Relaxed surfaces of MgNa2Cl2Br2 (Pbam)

Miller indices refer to the conventional cell with roughly a = 7.2 Å, b = 12.3 Å, c = 3.8 Å. A slab's termination, or an adsorbate's site, needn't be the most stable one. Unless it was free, the lattice is the bulk crystal's, which may come from another functional.

A (111) slab (16 Br, 16 Cl, 8 Mg and 16 Na atoms), relaxed in r2SCAN+rVV10:
56
Lattice="7.9706 0 0 1.8615 13.0015 0 0 0 26.6936" pbc="T T F"
Br 2.316 3.648 7.204
Na 3.492 10.397 7.946
Cl 5.555 5.292 7.975
Br 8.621 9.696 7.989
Na 7.579 3.54 8.059
Cl 2.41 12.773 8.093
Br 5.435 1.5 8.412
Mg 3.267 5.384 8.775
Na 6.758 7.575 8.82
Mg 8.148 12.126 8.823
Na 2.642 1.265 8.992
Cl 5.719 11.374 9.237
Br 3.837 7.936 9.329
Cl 0.887 5.94 9.594
Br 0.488 2.525 10.623
Na 1.662 9.135 10.871
Cl 3.617 4.445 10.995
Na 5.672 2.608 11.217
Cl 8.517 11.834 11.203
Br 6.854 8.706 11.509
Br 3.511 0.741 11.841
Mg 1.187 4.769 11.803
Mg 6.079 11.22 11.757
Na 4.749 6.845 12.107
Na 0.748 0.236 12.429
Cl 3.756 10.517 12.424
Cl 6.817 5.016 12.685
Br 1.982 7.047 12.863
Br 6.513 1.581 13.831
Cl 1.678 3.612 14.008
Na 7.747 8.392 14.265
Cl 6.6 11.112 14.269
Na 3.746 1.783 14.587
Mg 7.308 3.859 14.891
Br 4.984 7.887 14.852
Mg 4.278 10.409 14.937
Br 3.503 12.923 15.184
Na 2.823 6.02 15.476
Cl 1.84 9.795 15.49
Cl 4.878 4.183 15.699
Na 8.694 12.494 15.823
Br 8.007 6.104 16.07
Cl 7.608 2.688 17.1
Br 4.658 0.692 17.365
Cl 4.637 10.256 17.457
Na 5.853 7.363 17.701
Na 1.737 1.053 17.874
Mg 5.228 3.244 17.919
Mg 2.209 9.503 17.871
Br 3.06 7.129 18.282
Na 0.916 5.088 18.635
Cl 7.946 8.857 18.601
Cl 2.941 3.336 18.718
Na 6.864 11.232 18.747
Br 1.736 11.934 18.704
Br 6.179 4.98 19.49

A (101) slab (16 Br, 16 Cl, 8 Mg and 16 Na atoms), relaxed in r2SCAN+rVV10:
56
Lattice="7.9706 0 0 0 12.5565 0 0 0 28.4086" pbc="T T F"
Br 5.295 2.255 7.604
Cl 0.51 0.553 7.879
Na 1.576 10.754 8.24
Na 2.612 2.119 8.464
Br 6.712 10.11 8.461
Mg 6.211 0.129 8.646
Br 0.55 4.043 9.305
Cl 3.796 12 9.294
Cl 3.706 5.838 9.537
Na 4.91 8.254 9.815
Na 5.706 4.068 9.938
Br 1.988 8.752 10.218
Mg 1.45 6.173 10.363
Cl 6.61 0.448 11.031
Cl 7.029 6.862 10.966
Br 3.513 2.438 11.203
Na 7.763 10.301 11.401
Na 0.726 2.154 11.743
Mg 4.186 12.509 11.737
Br 4.994 10.019 12.135
Cl 1.863 12.004 12.542
Cl 1.783 5.815 12.738
Br 6.582 3.844 12.803
Na 2.895 8.41 13.22
Mg 7.322 6.298 13.418
Na 3.825 4.141 13.537
Br 0.122 8.771 13.868
Cl 4.702 0.486 14.166
Cl 4.986 6.764 14.242
Br 1.596 2.493 14.541
Na 5.863 10.419 14.872
Mg 2.366 0.02 14.991
Na 6.794 2.132 15.189
Br 3.106 10.122 15.605
Cl 7.905 12.094 15.671
Cl 7.825 5.726 15.866
Br 4.694 3.741 16.274
Mg 5.502 6.231 16.672
Na 0.991 8.432 16.665
Na 1.925 4.023 17.008
Br 6.176 8.716 17.206
Cl 2.659 0.583 17.443
Cl 3.078 6.727 17.378
Mg 0.268 12.452 18.045
Br 7.7 2.474 18.191
Na 3.982 10.346 18.47
Na 4.778 1.976 18.594
Cl 5.982 12.117 18.871
Cl 5.892 5.722 19.115
Br 1.167 10.321 19.104
Mg 3.477 6.408 19.762
Br 2.976 3.831 19.948
Na 7.076 8.397 19.944
Na 0.142 4.476 20.168
Cl 1.208 6.831 20.529
Br 4.393 8.533 20.804

A (121) slab (16 Br, 16 Cl, 8 Mg and 16 Na atoms), relaxed in r2SCAN+rVV10 with the first 20 atoms held:
56
Lattice="7.9706 0 0 3.723 14.2532 0 0 0 27.9446" pbc="T T F"
Cl 11.531 14.187 12.03
Cl 1.88 7.014 12.118
Na 5.592 12.262 12.268
Br 3.476 10.246 12.357
Na 8.646 9.592 12.748
Mg 9.164 14.199 13.05
Na 5.958 4.553 13.352
Br 3.158 3.899 13.742
Na 1.042 1.883 13.831
Cl 4.754 7.131 13.982
Cl 6.796 14.211 14.07
Mg 2.386 6.275 14.535
Br 6.53 10.631 14.477
Br 6.212 1.919 14.593
Cl 9.67 12.592 15.001
Cl 7.989 5.418 15.088
Na 3.73 10.666 15.239
Br 9.585 8.651 15.328
Na 6.785 7.996 15.719
Mg 7.302 12.603 16.021
Na 9.769 8.347 7.62
Br 7.191 7.288 7.808
Br 6.453 0.011 8.293
Cl 8.539 10.515 8.349
Mg 6.404 9.508 8.976
Cl 3.957 8.626 9.14
Br 5.405 11.867 9.194
Na 7.493 13.958 9.243
Cl 1.736 1.512 9.294
Na 10.603 11.677 9.722
Mg 7.44 1.398 10.15
Na 7.634 6.23 10.414
Br 4.879 5.495 10.677
Na 2.972 3.36 10.855
Cl 5.028 1.587 11.176
Cl 6.62 8.669 11.255
Br 8.055 3.624 11.474
Br 8.387 12.271 11.507
Mg 4.203 7.842 11.574
Na 4.045 2.81 16.427
Na 7.092 0.288 16.867
Cl 2.867 5.497 16.935
Cl 4.92 12.709 16.869
Br 1.281 2.257 16.991
Mg 8.384 4.628 17.318
Br 4.62 8.828 17.635
Br 4.4 0.186 17.746
Cl 7.561 10.844 17.79
Cl 6.157 3.827 17.887
Na 9.68 9.12 18.208
Na 5.078 6.146 18.495
Br 7.913 6.838 18.598
Mg 5.172 11.146 18.759
Cl 10.786 11.35 19.307
Na 8.464 12.512 19.812
Br 6.091 11.727 20.981
